Relaxed structures: amorphous Ga29In29Sn29Zn13 oxide

A learned potential made each cell by melting and quenching, and DFT then relaxed it at 0 K.

A cell of the glass, with its volume free (Ga11In11O60Sn11Zn5), relaxed in r2SCAN+rVV10:
98
Lattice="10.7169 0 0 0 10.7169 0 0 0 10.7169" pbc="T T T"
In 1.656 7.398 0.138
O 10.645 6.193 0.215
O 8.38 7.795 0.167
O 5.931 5.745 0.649
O 0.124 9.072 0.623
O 3.046 5.865 0.675
O 4.897 0.336 0.859
O 6.651 2.78 0.88
O 8.289 10.597 1.006
In 10.047 4.281 1.077
O 2.868 9.059 1.24
O 6.018 8.283 1.501
In 2.07 1.985 1.643
Zn 9.777 7.285 1.672
O 3.799 3.087 1.99
O 1.068 3.698 2.121
Zn 4.642 9.576 2.148
O 0.339 0.743 2.163
O 8.985 2.697 2.215
Sn 1.246 9.669 2.237
Ga 9.23 0.904 2.296
Ga 6.482 6.51 2.279
Zn 7.446 9.248 2.406
In 3.51 5.119 2.546
O 0.868 7.643 2.525
Ga 7.235 3.238 2.566
O 8.144 7.439 2.874
O 3.072 0.528 3.07
O 10.072 5.391 3.118
O 7.309 4.971 3.159
O 4.913 6.522 3.273
O 6.244 1.893 3.445
O 8.421 10.58 3.71
Sn 4.182 2.187 3.776
Ga 0.574 4.098 3.865
O 5.693 9.499 3.935
O 1.973 5.524 4.129
Ga 8.756 6.216 4.125
O 3.138 8.308 4.176
O 0.931 9.652 4.261
O 4.443 4.086 4.358
Sn 1.262 7.475 4.501
O 2.088 2.775 4.62
Sn 6.664 0.436 4.805
O 10.004 3.059 4.8
Sn 4.901 7.634 4.938
Zn 9.748 9.639 5.026
In 3.037 10.205 5.017
O 9.974 7.657 5.089
O 4.669 0.94 5.356
Sn 3.006 4.466 5.712
O 6.677 7.33 5.671
O 8.68 5.577 5.83
In 0.559 1.87 6.048
O 7.435 1.962 6.089
Sn 8.595 3.631 6.174
O 3.933 6.204 6.198
O 9.894 0.274 6.35
O 1.148 4.379 6.443
O 2.069 0.442 6.501
O 1.512 7.514 6.52
O 7.25 10.193 6.455
O 4.221 8.838 6.606
O 3.881 3.177 6.996
Ga 7.154 6.166 6.961
O 6.903 4.349 7.089
Zn 10.364 7.264 7.097
Ga 3.15 1.544 7.459
O 9.725 2.718 7.54
Sn 8.539 0.843 7.725
Sn 3.132 7.356 7.745
In 5.747 9.792 7.74
In 5.728 2.84 7.83
O 1.565 2.315 8.143
O 9.993 5.568 8.132
O 4.544 0.827 8.399
Sn 0.733 4.287 8.398
O 7.479 6.808 8.615
O 2.327 5.523 8.774
O 9.998 8.098 8.777
O 7.245 1.953 8.914
O 4.674 6.696 8.895
O 7.675 10.134 9.03
O 2.414 8.529 9.23
O 9.979 0.499 9.274
O 5.141 3.934 9.545
Ga 0.67 1.564 9.596
Ga 9.14 6.451 9.589
O 5.269 9.23 9.587
Ga 3.926 5.294 9.849
Sn 9.301 9.445 10.075
O 0.344 3.31 10.161
In 6.25 7.547 10.196
In 3.533 10.176 10.18
Ga 6.71 4.258 10.535
O 8.454 4.828 10.49
In 6.628 0.849 10.636
O 2.044 0.892 10.599

A cell of the glass, with its volume free (Ga11In11O60Sn11Zn5), relaxed in r2SCAN+rVV10:
98
Lattice="10.9623 0 0 0 10.9623 0 0 0 10.9623" pbc="T T T"
In 10.262 1.014 0.142
O 8.524 7.34 0.1
Zn 1.44 9.375 0.08
O 10.255 5.232 0.231
In 0.892 3.898 0.262
Sn 4.206 1.997 0.695
O 4.869 8.647 0.693
O 5.225 3.724 0.822
O 9.298 10.107 0.946
O 8.42 1.593 1.02
Ga 7.335 0.092 1.079
O 0.907 10.834 1.208
Sn 2.949 6.585 1.289
O 5.661 0.862 1.453
Zn 10.069 6.664 1.53
O 0.108 2.55 1.682
O 1.75 5.133 1.846
O 6.261 6.362 1.809
O 0.173 8.135 2.239
O 3.206 1.393 2.302
O 7.081 9.717 2.349
Sn 6.131 4.437 2.418
Ga 10.374 9.85 2.439
O 8.052 4.104 2.6
In 5.627 8.247 2.628
In 9.167 2.303 2.828
Sn 1.319 1.351 2.891
O 3.738 7.244 2.975
Zn 5 1.022 3.31
O 10.519 0.553 3.369
O 10.057 5.935 3.503
O 5.296 2.941 3.605
Zn 0.828 4.771 3.617
O 9.328 9.2 3.93
O 7.828 1.061 4.094
O 1.339 3.001 4.095
Sn 7.511 9.978 4.278
O 6.224 5.178 4.399
In 10.791 7.729 4.413
O 5.331 10.476 4.379
In 8.453 5.069 4.495
O 6.634 8.102 4.477
O 1.735 8.827 4.482
Ga 2.831 7.344 4.587
O 2.101 0.709 4.829
O 9.422 3.24 4.808
O 1.42 6.157 4.896
Sn 5.281 3.607 5.514
Ga 8.339 1.978 5.605
O 3.329 4.041 5.724
Ga 2.085 10.071 5.724
Sn 2.167 2.427 5.907
In 5.906 6.778 5.861
O 3.893 7.004 5.983
O 4.667 1.77 6.21
O 7.16 10.439 6.208
Ga 5.229 10.901 6.213
O 7.94 6.147 6.326
O 7.066 3.072 6.43
O 10.251 8.186 6.388
In 2.181 5.484 6.834
O 3.643 10.092 6.786
O 0.849 3.67 6.864
O 5.503 5.06 7.027
O 9.107 1.292 7.118
Ga 8.88 7.368 7.291
O 1.022 10.152 7.273
O 1.813 7.411 7.638
O 2.527 1.624 7.804
Ga 0.356 8.439 7.936
In 10.377 2.746 8.023
Sn 7.858 10.842 8.037
Sn 6.953 4.276 8.14
O 5.834 0.127 8.215
Ga 2.502 10.791 8.219
Zn 4.526 1.821 8.283
O 8.192 8.82 8.302
O 9.987 6.691 8.57
O 8.86 4.008 8.677
O 3.027 5.281 8.712
O 5.425 3.326 9.102
In 3.259 7.379 9.121
O 5.255 8.102 9.055
O 9.213 0.097 9.448
O 7.203 5.727 9.498
O 2.943 9.621 9.561
O 0.014 9.033 9.673
Ga 9.105 5.686 9.831
O 0.184 2.415 9.866
Ga 4.101 4.399 9.93
Sn 5.03 9.919 9.994
O 4.187 0.823 10.058
Sn 9.038 9.077 10.201
O 7.017 10.05 10.455
O 2.865 3.249 10.75
O 4.283 6.039 10.846
In 6.243 7.081 10.756
O 1.989 7.54 10.888

A cell of the glass, with its volume free (Ga11In11O60Sn11Zn5), relaxed in r2SCAN+rVV10:
98
Lattice="10.6214 0 0 0 10.6214 0 0 0 10.6214" pbc="T T T"
Ga 8.313 1.233 0.334
O 4.765 7.438 0.268
Ga 0.351 2.877 0.431
In 0.79 9.969 0.422
Zn 5.509 2.374 0.49
Sn 8.499 4.417 0.533
Sn 5.913 9.17 0.538
O 1.768 8.132 0.787
O 9.407 10.358 0.839
O 6.644 0.558 1.032
O 5.096 4.397 1.086
O 9.325 2.588 1.24
Sn 3.103 3.892 1.314
O 2.606 5.825 1.424
O 10.263 5.079 1.546
Zn 3.534 0.186 1.645
Ga 0.865 6.604 1.576
O 7.223 8.28 1.781
O 1.694 0.266 1.992
O 7.55 5.272 2.104
O 1.446 3.011 2.203
In 3.551 7.546 2.175
O 9.981 7.586 2.2
O 4.514 1.734 2.255
O 4.767 9.354 2.271
In 8.858 9.36 2.56
Ga 6.151 0.992 2.998
Ga 8.719 6.444 2.959
Sn 5.842 4.663 3.063
O 6.803 2.763 3.266
O 5.064 6.527 3.251
O 3.835 4.085 3.434
Sn 0.31 4.21 3.451
O 1.274 6.087 3.55
In 0.714 0.94 3.631
In 6.15 8.349 3.732
O 2.449 8.644 3.722
O 7.352 10.358 3.734
O 10.009 2.493 4.004
Zn 3.919 2.19 4.211
O 9.312 5.126 4.201
O 10.079 9.999 4.173
O 8.034 7.576 4.285
O 4.911 0.345 4.54
Ga 2.916 5.207 4.688
Ga 1.168 7.652 4.81
In 8.243 3.264 4.883
O 2.346 1.147 4.97
O 1.625 3.836 4.999
O 6.691 4.842 4.972
Sn 3.331 9.742 5.273
O 4.832 8.301 5.36
In 8.625 10.334 5.633
O 2.516 6.723 5.69
O 5.087 2.595 5.775
Zn 8.475 6.267 5.793
O 10.432 7.098 6.114
O 1.537 9.191 6.067
O 7.751 1.643 6.169
O 4.037 4.934 6.185
Ga 1.693 2.486 6.291
Sn 5.798 0.853 6.442
Ga 5.661 4.233 6.424
O 6.832 9.752 6.547
O 0.051 1.844 6.805
O 8.76 4.325 6.791
Ga 5.796 8.256 6.953
O 4.143 10.313 7.086
O 7.361 7.16 7.165
O 9.586 9.719 7.412
Sn 3.16 6.145 7.506
O 1.624 4.58 7.618
Sn 0.501 8.361 7.598
O 2.704 2.154 7.812
In 10.31 5.078 7.931
O 6.27 4.422 8.121
O 4.748 7.316 8.145
In 7.679 2.891 8.3
Sn 10.455 0.736 8.392
O 5.857 1.501 8.355
O 2.01 7.389 8.523
O 9.97 7.084 8.84
In 3.93 0.833 8.88
O 1.051 9.801 8.949
Ga 2.608 3.574 8.992
Sn 8.071 7.558 8.956
O 8.669 1.213 9.11
O 3.718 5.043 9.11
O 9.61 3.938 9.532
O 6.961 9.06 9.46
In 5.503 5.657 9.841
Zn 3.214 8.158 9.83
O 0.771 1.384 10.072
O 7.566 6.011 10.12
O 3.681 2.463 10.378
O 4.041 10.012 10.374
O 7.197 3.004 10.476
O 1.609 4.057 10.454

A cell of the glass, with its volume free (Ga11In11O60Sn11Zn5), relaxed in r2SCAN+rVV10:
98
Lattice="10.6233 0 0 0 10.6233 0 0 0 10.6233" pbc="T T T"
Zn 8.862 9.21 0.023
Zn 7.471 2.63 0.105
O 4.23 8.546 0.156
O 1.954 10.313 0.238
In 5.557 5.165 0.418
Sn 5.689 9.911 0.36
Sn 9.144 5.867 0.515
In 3.976 2.132 0.701
In 0.595 3.461 0.695
O 0.301 1.468 1.313
O 5.35 0.724 1.73
O 7.379 5.628 1.688
O 6.685 8.851 1.717
O 8.134 2.442 1.822
O 4.483 3.915 1.772
O 2.183 6.483 1.766
O 10.037 7.228 1.789
O 9.14 10.112 1.755
Zn 3.586 7.948 1.872
Ga 1.671 0.109 1.954
O 9.867 4.61 2.021
O 4.835 6.542 2.36
Ga 9.395 1.276 2.486
O 2.81 1.498 2.53
O 1.714 4.022 2.512
Zn 8.144 4.067 2.939
Sn 3.499 5.133 2.944
Ga 10.018 8.798 2.864
O 3.014 9.459 2.866
In 6.758 7.207 2.99
Sn 0.461 5.92 3.154
Zn 7.309 10.078 3.153
O 0.613 10.218 3.395
Ga 1.531 2.503 3.549
In 4.422 0.316 3.611
O 8.448 8.499 3.801
O 10.407 2.1 3.911
O 0.601 7.779 3.988
O 8.124 0.914 4.153
O 2.147 5.633 4.355
O 5.85 9.593 4.449
O 5.118 1.969 4.644
O 7.206 3.9 4.583
Sn 1.982 9.049 4.64
O 9.898 5.496 4.709
O 4.481 4.829 4.841
O 6.82 6.846 5.013
O 2.273 2.317 5.171
O 3.58 7.898 5.202
Sn 6.974 2.014 5.434
O 3.312 10.43 5.517
In 10.021 1.059 5.712
In 8.196 8.408 5.807
Sn 3.936 3.097 5.885
Sn 6.378 5.181 5.955
Sn 3.106 6.191 6.076
O 0.746 9.778 6.092
Ga 10.421 5.982 6.377
In 5.074 9.179 6.355
O 8.632 2.497 6.504
O 8.783 10.269 6.631
Ga 2.259 0.701 6.776
O 5.804 3.354 6.815
O 1.383 6.996 6.807
O 6.227 0.553 6.979
O 2.808 4.438 6.992
O 4.895 6.203 7.079
O 9.54 7.48 7.18
O 0.734 1.665 7.271
O 7.782 5.336 7.436
O 6.904 8.376 7.449
O 3.529 1.926 7.504
O 10.472 4.567 7.547
Sn 0.509 8.666 7.893
Ga 7.764 0.045 8.111
O 4.103 8.603 8.135
In 1.503 3.428 8.226
Sn 8.829 3.577 8.226
O 1.943 10.231 8.289
In 5.418 1.904 8.473
Ga 7.653 6.964 8.479
Ga 4.613 6.962 8.803
O 7.658 1.893 8.892
O 9.936 9.891 9.086
O 10.304 2.7 9.461
O 1.636 7.958 9.487
O 6.199 6.581 9.636
Ga 3.067 9.444 9.561
In 0.621 0.82 9.655
O 4.479 0.465 9.795
O 7.255 9.987 9.778
O 3.613 5.841 9.923
O 8.813 7.376 9.882
O 8.251 4.416 10.008
O 2.241 2.683 10.129
O 5.571 3.134 10.194
O 0.456 5.342 10.344
Ga 1.931 6.433 10.477

A cell of the glass, with its volume free (Ga11In11O60Sn11Zn5), relaxed in r2SCAN+rVV10:
98
Lattice="10.5828 0 0 0 10.5828 0 0 0 10.5828" pbc="T T T"
Sn 2.298 9.537 0.134
Sn 10.084 1.606 0.398
Zn 3.223 6.822 0.364
Sn 3.89 3.797 0.512
O 8.231 2.381 0.576
O 7.25 4.914 0.636
O 1.125 0.428 0.738
O 2.227 5.045 0.82
In 10.175 7.163 0.875
Sn 7.644 9.111 0.931
In 4.892 0.68 1.031
Ga 6.001 6.17 1.067
O 1.478 7.997 1.242
O 9.104 10.531 1.395
O 2.775 2.673 1.781
In 6.87 3.222 1.932
O 3.302 10.222 1.86
O 5.081 4.391 2.011
O 4.531 7 1.955
O 8.674 7.866 2.145
Ga 2.037 1.076 2.317
O 0.179 2.052 2.34
O 6.326 9.415 2.464
In 1.41 4.286 2.623
O 5.485 1.665 2.704
O 10.552 5.983 2.807
Zn 4.358 8.674 2.943
O 6.937 6.176 2.985
Sn 9.575 0.543 3.247
O 8.363 3.877 3.307
O 7.846 1.468 3.429
Ga 8.748 5.634 3.452
In 1.032 7.655 3.675
Ga 6.312 0.361 3.814
In 4.903 5.512 3.757
O 10.397 9.372 3.845
O 2.784 5.411 3.912
In 7.273 7.938 4.059
O 2.81 8.467 4.139
O 2.203 0.937 4.197
O 4.867 10.003 4.541
O 0.758 3.789 4.59
Ga 7.655 2.885 4.756
O 5.82 3.833 4.88
O 5.447 7.18 4.931
O 7.569 9.766 4.877
O 10.061 1.277 5.023
O 8.786 6.587 5.09
Ga 1.175 2.092 5.255
Sn 3.11 10.033 5.385
O 6.491 1.425 5.586
Sn 1.988 4.972 5.742
Zn 10.236 9.955 5.695
O 1.034 6.783 5.772
O 2.906 3.156 5.994
Sn 4.836 2.5 6.104
O 8.51 3.682 6.154
O 1.418 9.585 6.349
Ga 4.85 7.243 6.615
Ga 7.141 10.357 6.62
Ga 9.724 6.278 6.708
O 3.776 0.842 6.849
O 3.477 5.811 6.867
O 0.872 1.727 7.083
O 3.693 8.628 7.106
O 8.942 10.276 7.054
Zn 7.11 4.519 7.254
O 0.355 4.781 7.316
Sn 1.723 7.935 7.522
In 9.808 2.838 7.586
O 10.24 7.881 7.589
O 6.448 8.72 7.581
O 5.417 3.545 7.69
O 5.783 6.199 7.838
O 6.279 0.749 8.029
O 8.333 6.011 8.061
Ga 4.367 4.957 8.345
In 2.421 1.741 8.409
O 8.046 3.258 8.661
Ga 7.085 7.281 8.696
Sn 9.809 9.567 8.664
In 4.868 9.814 8.666
O 1.213 9.513 8.979
O 3.037 3.656 9.104
O 2.024 6.714 9.061
O 9.177 0.778 9.343
In 1.18 4.828 9.434
Sn 7.155 1.692 9.562
O 0.458 2.755 9.577
O 3.489 0.545 9.748
Zn 8.46 4.775 9.837
O 8.986 8.442 10.044
O 4.621 5.463 10.15
O 3.892 8.546 10.075
O 10.108 5.406 10.479
O 6.612 7.593 10.476
O 6.487 10.471 10.466
O 5.468 2.482 10.581

A cell of the glass, with its volume free (Ga11In11O60Sn11Zn5), relaxed in r2SCAN+rVV10:
98
Lattice="10.6079 0 0 0 10.6079 0 0 0 10.6079" pbc="T T T"
Zn 8.518 6.744 0.075
O 9.157 10.597 0.233
O 3.02 5.967 0.277
O 6.344 9.953 0.441
O 0.604 2.764 0.562
O 5.381 4.874 0.655
In 4.672 0.808 0.812
Ga 1.686 7.028 0.944
O 3.472 2.886 0.972
O 8.036 5.036 1.161
O 6.104 2.37 1.363
O 2.657 0.424 1.498
Zn 8.078 1.57 1.55
In 10.094 4.26 1.584
O 0.394 8.757 1.657
Ga 1.872 2.155 1.78
O 5.475 7.398 1.813
O 8.446 7.797 1.827
O 0.658 6.049 2.211
O 2.741 8.093 2.228
Sn 6.702 9.166 2.294
Sn 4.781 3.727 2.379
O 7.975 0.023 2.673
O 8.996 2.877 2.738
In 7.28 6.155 2.819
Sn 1.788 9.844 2.849
O 5.087 10.335 2.837
O 1.309 3.456 3.036
O 3.665 5.322 2.987
Ga 4.071 7.128 3.066
O 0.714 0.977 3.203
Sn 10.192 7.487 3.203
O 3.873 2.324 3.527
O 6.277 4.474 3.537
O 6.897 7.972 3.902
In 9.406 0.118 4.047
O 9.073 6.037 3.989
In 1.908 5.179 4.117
O 0.145 9.191 4.171
In 7.776 3.254 4.348
Sn 4.684 0.857 4.546
Ga 0.671 2.463 4.535
O 2.81 10.03 4.615
O 6.643 1.499 4.745
O 1.201 7.073 4.65
O 4.044 7.372 4.906
O 9.545 1.844 5.135
O 0.392 4.245 5.324
Zn 5.807 8.27 5.335
O 8.331 9.903 5.713
Sn 2.056 8.551 5.845
Zn 9.607 5.638 5.895
O 2.924 4.707 5.966
O 5.371 10.072 5.962
O 1.463 2.093 6.216
O 8.415 4.026 6.193
Ga 6.963 0.393 6.311
O 4.518 1.913 6.445
O 5.829 4.814 6.606
Sn 4.169 6.035 6.729
Ga 1.462 3.951 6.934
O 8.615 7.129 6.9
Sn 9.121 2.297 7.029
O 5.562 7.559 7.102
O 0.448 8.627 7.089
O 2.708 7.278 7.249
Ga 5.709 3.085 7.307
Sn 9.148 9.058 7.349
O 7.183 1.897 7.38
O 2.878 9.843 7.479
In 2.879 1.374 7.611
O 0.357 5.479 7.628
O 9.546 0.503 7.927
In 7.009 6.207 7.85
In 4.997 9.405 8.094
O 7.087 9.822 8.142
Zn 1.081 7.105 8.303
O 10.347 3.088 8.353
O 2.438 3.262 8.424
O 4.527 5.698 8.744
O 7.983 4.721 8.927
Ga 9.856 4.785 8.949
O 5.473 3.115 9.161
O 3.963 0.471 9.402
O 9.151 8.49 9.404
Ga 2.582 9.601 9.45
In 10.245 1.529 9.815
O 6.766 7.161 9.803
O 4.11 8.529 9.787
O 1.073 10.595 9.804
In 3.609 4.105 9.865
Ga 7.758 9.798 9.888
O 1.364 8.058 9.964
O 10.274 5.71 10.447
O 8.415 2.469 10.452
Sn 6.933 3.764 10.469
Sn 4.878 6.8 10.464
Ga 10.516 9.283 10.522
